Relaxed point defects in Sc7Ir8K15O30 (C2/m)

Each is one defect in a periodic cell, named by the atoms that it adds and removes. Nearby atoms may have rearranged, and its site needn't be the most stable one. Unless it was free, the lattice is the bulk crystal's, which may come from another functional.

Ir in place of one O atom (Ir25K45O89Sc21, charge -1), loosely relaxed in r2SCAN:
180
Lattice="0 -9.7464 0 11.6822 -4.8732 0.0257 -4.1775 0 20.9236" pbc="T T T"
Sc 0.02 -6.511 0.005
Sc 11.671 -4.873 0.028
Sc 0.021 -3.237 0.004
O 6.741 -4.874 0.438
O 6.743 -11.406 0.457
O 6.743 -8.086 0.457
K 3.101 -8.136 0.719
K 3.101 -1.612 0.718
K 3.031 -4.875 0.787
O 10.667 -12.992 1.04
O 10.667 -6.502 1.039
O 10.732 -9.746 1.084
Ir 5.94 -9.746 1.446
Ir 5.911 -6.484 1.469
Ir 5.911 -3.263 1.469
O 1.191 -9.746 1.79
O 1.205 -6.518 1.804
O 1.204 -3.23 1.804
K 8.776 -4.874 2.112
K 8.783 -11.391 2.158
K 8.782 -8.101 2.158
O 5.105 -11.368 2.477
O 5.105 -8.125 2.477
O 5.089 -4.874 2.5
Sc 0.198 -8.125 2.781
Sc 0.211 -4.875 2.796
Sc 0.198 -1.622 2.781
O 6.997 -9.746 3.258
O 6.999 -6.498 3.264
O 6.999 -3.25 3.264
K 3.303 -9.747 3.516
K 3.305 -6.509 3.529
K 3.305 -3.239 3.529
O 10.88 -11.371 3.834
O 10.88 -8.123 3.833
O 10.871 -4.874 3.827
Ir 6.165 -11.37 4.271
Ir 6.165 -8.123 4.272
Ir 6.165 -4.874 4.279
O 1.419 -8.126 4.559
O 1.431 -4.873 4.567
O 1.418 -1.621 4.558
K 9.007 -13 4.944
K 9.007 -9.746 4.943
K 9.007 -6.494 4.945
O 5.333 -9.747 5.286
O 5.332 -6.5 5.288
O 5.334 -3.247 5.287
Sc 0.419 -9.747 5.545
Sc 0.423 -6.498 5.549
Sc 0.422 -3.249 5.548
O 7.214 -11.371 6.08
O 7.214 -8.123 6.08
O 7.217 -4.874 6.084
K 3.535 -11.369 6.311
K 3.537 -8.125 6.312
K 3.537 -4.873 6.312
O -0.584 -8.121 6.564
O -0.583 -4.874 6.565
O -0.585 -1.627 6.564
Ir 6.382 -12.996 7.101
Ir 6.383 -9.746 7.102
Ir 6.382 -6.498 7.1
O 1.655 -9.747 7.305
O 1.658 -6.499 7.306
O 1.657 -3.249 7.306
K 9.219 -11.371 7.739
K 9.219 -8.124 7.74
K 9.217 -4.873 7.738
O 5.543 -11.37 8.114
O 5.543 -8.123 8.115
O 5.538 -4.874 8.11
Sc 0.643 -8.123 8.292
Sc 0.645 -4.873 8.294
Sc 0.642 -1.626 8.292
O 7.446 -12.997 8.904
O 7.452 -9.747 8.904
O 7.446 -6.497 8.904
K 3.719 -9.747 9.104
K 3.719 -6.5 9.102
K 3.72 -3.247 9.101
O -0.35 -9.747 9.253
O -0.344 -6.497 9.262
O -0.345 -3.25 9.263
Ir 6.606 -11.37 9.924
Ir 6.606 -8.123 9.924
Ir 6.596 -4.873 9.921
O 1.841 -8.121 10.046
O 1.847 -4.874 10.047
O 1.841 -1.627 10.046
K 9.581 -12.993 10.47
K 9.59 -9.747 10.486
K 9.58 -6.502 10.471
O 5.666 -12.991 10.881
O 5.671 -9.747 10.882
O 5.666 -6.502 10.881
Ir 0.889 -9.748 10.993
Ir 0.898 -6.495 11.002
Ir 0.898 -3.252 11.002
O 7.835 -11.37 11.664
O 7.834 -8.125 11.666
O 7.82 -4.873 11.651
K 3.778 -11.361 11.846
K 3.779 -8.133 11.846
K 3.789 -4.874 11.823
O 0.037 -8.119 11.992
O 0.055 -4.874 12.021
O 0.037 -1.629 11.993
Sc 6.857 -12.992 12.654
Sc 6.854 -9.748 12.657
Sc 6.855 -6.501 12.654
O 1.939 -9.747 12.8
O 1.964 -6.493 12.807
O 1.964 -3.255 12.807
K -1.752 -9.748 13.13
K -1.707 -6.497 13.191
K -1.707 -3.25 13.191
O 5.849 -11.37 13.645
O 5.849 -8.124 13.644
O 5.856 -4.874 13.635
Ir 1.089 -8.119 13.806
Ir 1.123 -4.875 13.834
Ir 1.09 -1.628 13.806
O 8.11 -12.986 14.351
O 8.107 -9.748 14.363
O 8.108 -6.508 14.352
K 3.949 -6.489 14.602
K 3.948 -3.26 14.602
O 0.188 -9.747 14.735
K 3.947 -9.747 14.694
O 0.288 -6.49 14.856
O 0.288 -3.258 14.855
Sc 7.119 -11.37 15.396
Sc 7.117 -8.126 15.396
Sc 7.126 -4.873 15.393
O 2.124 -11.382 15.611
O 2.124 -8.112 15.61
O 2.165 -4.874 15.656
K -1.477 -8.126 15.999
K -1.492 -4.874 16.021
K -1.476 -1.621 15.999
O 6.155 -13.033 16.37
O 6.125 -9.748 16.373
O 6.156 -6.461 16.368
Ir 1.31 -9.746 16.61
Ir 1.329 -6.497 16.685
Ir 1.329 -3.251 16.684
O -3.341 -9.747 17.139
O -3.372 -6.497 17.132
O -3.372 -3.25 17.132
K 4.33 -11.595 17.292
K 4.332 -7.899 17.292
K 4.179 -4.874 17.438
O 0.51 -11.382 17.705
O 0.51 -8.112 17.706
O 0.496 -4.874 17.713
Sc 7.34 -13.005 18.177
Sc 7.278 -9.747 18.181
Sc 7.34 -6.49 18.177
Ir 2.802 -9.748 18.467
O 2.353 -6.455 18.517
O 2.352 -3.293 18.517
K -1.227 -9.746 18.825
K -1.281 -6.495 18.837
K -1.281 -3.253 18.836
O 6.331 -11.394 19.184
O 6.331 -8.1 19.184
O 6.3 -4.874 19.166
Ir 1.53 -11.439 19.569
Ir 1.53 -8.055 19.57
Ir 1.496 -4.875 19.56
O -3.164 -8.135 19.935
O -3.182 -4.874 19.932
O -3.164 -1.612 19.934
K 4.368 -12.964 20.224
K 4.368 -6.53 20.224
K 4.562 -9.746 20.495
O 0.729 -9.747 20.566
O 0.608 -6.408 20.651
O 0.608 -3.34 20.65

Ir in place of one K atom (Ir25K44O90Sc21, charge +2), loosely relaxed in r2SCAN:
180
Lattice="0 -9.7464 0 11.6822 -4.8732 0.0257 -4.1775 0 20.9236" pbc="T T T"
Sc 11.671 -11.374 0.047
Sc 11.672 -8.118 0.048
Sc 11.668 -4.873 0.044
O 6.769 -11.371 0.409
O 6.769 -8.123 0.408
O 6.772 -4.873 0.405
K 3.087 -8.121 0.715
K 3.089 -4.874 0.721
K 3.087 -1.626 0.715
O 10.673 -12.995 1.043
O 10.674 -9.747 1.044
O 10.673 -6.497 1.043
Ir 5.945 -9.747 1.428
Ir 5.948 -6.497 1.426
Ir 5.948 -3.25 1.427
O 1.207 -9.746 1.777
O 1.208 -6.5 1.78
O 1.208 -3.247 1.781
K 8.796 -11.372 2.126
K 8.796 -8.121 2.126
K 8.795 -4.873 2.123
O 5.123 -11.373 2.442
O 5.124 -8.121 2.442
O 5.127 -4.873 2.444
Sc 0.211 -8.123 2.779
Sc 0.21 -4.873 2.775
Sc 0.211 -1.622 2.779
O 6.996 -9.746 3.228
O 6.998 -6.498 3.229
O 6.998 -3.248 3.229
K 3.319 -9.745 3.503
K 3.322 -6.499 3.505
K 3.322 -3.249 3.506
O 10.899 -11.371 3.827
O 10.899 -8.122 3.827
O 10.898 -4.873 3.827
Ir 6.176 -11.371 4.248
Ir 6.176 -8.122 4.248
Ir 6.18 -4.873 4.249
O 1.432 -8.122 4.56
O 1.435 -4.873 4.557
O 1.432 -1.624 4.56
K 9.021 -12.996 4.925
K 9.017 -9.747 4.921
K 9.021 -6.497 4.925
O 5.354 -9.746 5.265
O 5.357 -6.496 5.269
O 5.357 -3.25 5.269
Sc 0.435 -9.746 5.533
Sc 0.435 -6.494 5.529
Sc 0.434 -3.252 5.528
O 7.226 -11.37 6.053
O 7.226 -8.122 6.053
O 7.236 -4.873 6.055
K 3.556 -11.367 6.283
K 3.557 -8.125 6.284
K 3.557 -4.873 6.279
O -0.569 -8.124 6.584
O -0.564 -4.873 6.572
O -0.569 -1.622 6.584
Ir 6.415 -12.995 7.077
Ir 6.404 -9.746 7.076
Ir 6.414 -6.498 7.077
O 1.653 -9.745 7.328
O 1.667 -6.499 7.324
O 1.667 -3.246 7.324
K 9.237 -11.363 7.72
K 9.237 -8.131 7.72
K 9.25 -4.873 7.743
O 5.578 -11.374 8.098
O 5.578 -8.119 8.098
O 5.598 -4.873 8.114
Sc 0.658 -8.103 8.266
Sc 0.643 -4.871 8.284
Sc 0.658 -1.64 8.267
O 7.493 -12.989 8.89
O 7.464 -9.747 8.894
O 7.492 -6.504 8.889
K 3.733 -6.474 9.039
K 3.732 -3.273 9.041
K 3.728 -9.748 9.052
O -0.319 -6.494 9.314
O -0.319 -3.251 9.314
O -0.288 -9.746 9.4
Ir 6.62 -11.373 9.9
Ir 6.62 -8.121 9.9
Ir 6.659 -4.874 9.894
O 1.818 -8.121 10.065
O 1.814 -4.874 10.078
O 1.82 -1.626 10.065
K 9.562 -9.746 10.507
K -2.061 -8.087 10.485
K -2.064 -1.661 10.483
O 5.696 -13.018 10.84
O 5.666 -9.747 10.824
O 5.698 -6.475 10.839
Ir 0.969 -9.746 11.04
Ir 0.91 -6.499 11.049
Ir 0.911 -3.248 11.049
K 3.816 -11.507 11.645
K 3.815 -7.985 11.636
O 7.743 -11.379 11.738
O 7.743 -8.117 11.738
O 7.885 -4.879 11.694
K 3.785 -4.874 11.823
O 0.145 -8.137 12.123
O 0.067 -4.873 12.061
O 0.145 -1.61 12.12
Sc 6.874 -13.085 12.597
Sc 6.758 -9.749 12.642
Sc 6.866 -6.422 12.604
O 2.098 -9.747 12.922
O 1.995 -6.477 12.863
O 1.994 -3.269 12.863
K -1.689 -9.748 13.249
K -1.765 -6.482 13.22
K -1.765 -3.264 13.219
O 5.818 -4.873 13.582
O 5.471 -11.071 13.773
O 5.479 -8.404 13.767
Ir 1.242 -11.368 13.905
Ir 3.895 -9.737 13.915
Ir 1.245 -8.126 13.905
Ir 1.117 -4.873 13.867
O 7.977 -12.945 14.347
O 7.977 -6.548 14.349
O 7.99 -9.747 14.369
K 3.941 -6.497 14.7
K 3.943 -3.244 14.697
O 0.312 -6.561 14.835
O 0.309 -3.187 14.835
O 0.36 -9.745 14.873
Sc 7.026 -4.873 15.438
Sc 7.021 -11.334 15.489
Sc 7.021 -8.157 15.488
O 2.119 -4.873 15.708
O 2.156 -11.379 15.763
O 2.157 -8.113 15.766
K -1.544 -8.127 16.021
K -1.522 -4.874 16.003
K -1.544 -1.618 16.021
O 6.052 -13.001 16.401
O 6.053 -6.491 16.402
O 6.115 -9.746 16.484
Ir 1.311 -9.746 16.73
Ir 1.288 -6.503 16.719
Ir 1.288 -3.244 16.719
O -3.411 -9.746 17.1
O -3.403 -6.506 17.115
O -3.402 -3.239 17.116
K 4.175 -11.309 17.378
K 4.176 -8.183 17.381
K 4.159 -4.873 17.469
O 0.467 -11.368 17.731
O 0.467 -8.126 17.732
O 0.454 -4.874 17.734
Sc 7.272 -12.999 18.205
Sc 7.291 -9.745 18.228
Sc 7.273 -6.495 18.205
O 2.343 -9.747 18.521
O 2.34 -6.498 18.501
O 2.341 -3.248 18.5
K -1.32 -9.747 18.846
K -1.319 -6.501 18.848
K -1.317 -3.245 18.849
O 6.289 -11.374 19.18
O 6.289 -8.119 19.181
O 6.279 -4.873 19.174
Ir 1.53 -11.373 19.537
Ir 1.53 -8.121 19.537
Ir 1.528 -4.873 19.534
O -3.194 -8.126 19.915
O -3.18 -4.873 19.937
O -3.194 -1.62 19.915
K 4.386 -12.985 20.231
K 4.392 -9.747 20.236
K 4.387 -6.507 20.232
O 0.712 -9.747 20.554
O 0.711 -6.495 20.552
O 0.711 -3.252 20.553

Ir in place of one K atom (Ir25K44O90Sc21, charge +1, atomic moments summing to 0.9 μB), loosely relaxed in r2SCAN:
180
Lattice="0 -9.7464 0 11.6822 -4.8732 0.0257 -4.1775 0 20.9236" pbc="T T T"
Sc 11.669 -11.372 0.039
Sc 11.673 -8.116 0.041
Sc 11.668 -4.87 0.035
O 6.771 -11.371 0.407
O 6.773 -8.124 0.408
O 6.778 -4.873 0.406
K 3.09 -8.121 0.712
K 3.094 -4.875 0.718
K 3.092 -1.627 0.712
O 10.673 -12.994 1.041
O 10.674 -9.745 1.041
O 10.674 -6.497 1.041
Ir 5.945 -9.747 1.426
Ir 5.949 -6.497 1.425
Ir 5.949 -3.25 1.426
O 1.208 -9.746 1.775
O 1.208 -6.499 1.777
O 1.209 -3.247 1.778
K 8.794 -11.371 2.122
K 8.795 -8.12 2.122
K 8.795 -4.873 2.12
O 5.123 -11.373 2.445
O 5.123 -8.121 2.444
O 5.126 -4.874 2.446
Sc 0.211 -8.123 2.777
Sc 0.21 -4.874 2.774
Sc 0.212 -1.623 2.777
O 6.998 -9.746 3.23
O 7.001 -6.498 3.231
O 7.002 -3.248 3.231
K 3.32 -9.746 3.503
K 3.322 -6.5 3.504
K 3.323 -3.25 3.505
O 10.899 -11.372 3.824
O 10.899 -8.124 3.824
O 10.898 -4.874 3.823
Ir 6.177 -11.371 4.252
Ir 6.175 -8.121 4.251
Ir 6.181 -4.873 4.252
O 1.433 -8.124 4.555
O 1.435 -4.875 4.553
O 1.433 -1.627 4.555
K 9.022 -12.996 4.925
K 9.019 -9.746 4.921
K 9.022 -6.497 4.925
O 5.352 -9.747 5.269
O 5.354 -6.496 5.272
O 5.357 -3.25 5.274
Sc 0.435 -9.748 5.538
Sc 0.435 -6.497 5.535
Sc 0.434 -3.255 5.533
O 7.228 -11.368 6.058
O 7.224 -8.121 6.058
O 7.236 -4.873 6.061
K 3.554 -11.37 6.289
K 3.554 -8.128 6.29
K 3.554 -4.872 6.283
O -0.569 -8.128 6.577
O -0.566 -4.878 6.567
O -0.571 -1.626 6.577
Ir 6.415 -12.992 7.083
Ir 6.402 -9.745 7.082
Ir 6.409 -6.496 7.082
O 1.656 -9.753 7.319
O 1.666 -6.503 7.317
O 1.666 -3.253 7.319
K 9.238 -11.364 7.727
K 9.234 -8.13 7.723
K 9.25 -4.872 7.747
O 5.577 -11.373 8.103
O 5.572 -8.119 8.104
O 5.592 -4.867 8.115
Sc 0.66 -8.113 8.28
Sc 0.641 -4.877 8.294
Sc 0.655 -1.644 8.277
O 7.492 -12.987 8.896
O 7.464 -9.743 8.898
O 7.485 -6.496 8.892
K 3.731 -6.47 9.041
K 3.722 -9.763 9.067
K 3.726 -3.27 9.064
O -0.326 -6.506 9.308
O -0.332 -3.261 9.292
O -0.291 -9.752 9.377
Ir 6.621 -11.368 9.909
Ir 6.621 -8.116 9.907
Ir 6.65 -4.869 9.904
O 1.823 -8.136 10.049
O 1.816 -4.893 10.076
O 1.818 -1.653 10.057
K 9.568 -9.75 10.512
K -2.051 -8.104 10.499
K -2.079 -1.657 10.476
O 5.673 -9.742 10.833
O 5.687 -13.006 10.851
O 5.701 -6.468 10.85
Ir 0.958 -9.775 11.041
Ir 0.912 -6.519 11.049
Ir 0.891 -3.27 11.041
K 3.803 -7.984 11.605
K 3.791 -11.478 11.709
O 7.759 -11.377 11.734
O 7.765 -8.105 11.725
O 7.862 -4.886 11.7
K 3.77 -4.856 11.84
O 0.164 -8.163 12.131
O 0.052 -4.901 12.059
O 0.086 -1.626 12.069
Sc 6.873 -13.08 12.6
Sc 6.775 -9.737 12.648
Sc 6.843 -6.457 12.647
O 2.012 -6.489 12.851
O 1.935 -3.275 12.87
O 2.119 -9.833 12.977
K -1.694 -9.761 13.241
K -1.75 -6.495 13.225
K -1.749 -3.263 13.216
O 5.814 -4.857 13.6
O 5.52 -11.042 13.756
O 5.628 -8.261 13.753
Ir 3.963 -9.578 13.941
Ir 1.28 -8.157 13.901
Ir 1.107 -4.9 13.868
Ir 1.119 -1.661 13.901
O 7.981 -12.94 14.353
O 8.019 -9.744 14.38
O 8.004 -6.518 14.364
K 3.946 -6.47 14.704
K 3.921 -3.186 14.666
O 0.327 -6.593 14.833
O 0.331 -9.728 14.877
O 0.244 -3.265 14.878
Sc 7.029 -4.856 15.436
Sc 7.016 -11.318 15.468
Sc 7.045 -8.136 15.476
O 2.114 -11.383 15.715
O 2.124 -4.882 15.7
O 2.166 -8.128 15.773
K -1.542 -8.126 16.023
K -1.521 -4.9 16.013
K -1.532 -1.617 16.017
O 6.045 -12.988 16.398
O 6.063 -6.48 16.411
O 6.122 -9.727 16.473
Ir 1.303 -9.755 16.723
Ir 1.297 -6.513 16.715
Ir 1.288 -3.259 16.71
O -3.411 -9.733 17.109
O -3.408 -6.502 17.121
O -3.389 -3.231 17.132
K 4.15 -11.294 17.333
K 4.18 -8.177 17.378
K 4.155 -4.864 17.456
O 0.466 -11.38 17.731
O 0.47 -8.128 17.736
O 0.463 -4.883 17.735
Sc 7.267 -12.988 18.192
Sc 7.292 -9.74 18.216
Sc 7.276 -6.489 18.196
O 2.345 -9.752 18.519
O 2.347 -6.502 18.501
O 2.35 -3.245 18.5
K -1.316 -9.749 18.838
K -1.315 -6.503 18.844
K -1.31 -3.25 18.844
O 6.283 -11.367 19.178
O 6.29 -8.115 19.183
O 6.278 -4.868 19.176
Ir 1.53 -11.375 19.534
Ir 1.533 -8.125 19.536
Ir 1.535 -4.875 19.532
O -3.195 -8.122 19.914
O -3.179 -4.872 19.935
O -3.19 -1.616 19.918
K 4.384 -12.981 20.223
K 4.389 -9.747 20.228
K 4.386 -6.505 20.227
O 0.708 -9.748 20.552
O 0.712 -6.496 20.55
O 0.712 -3.255 20.551
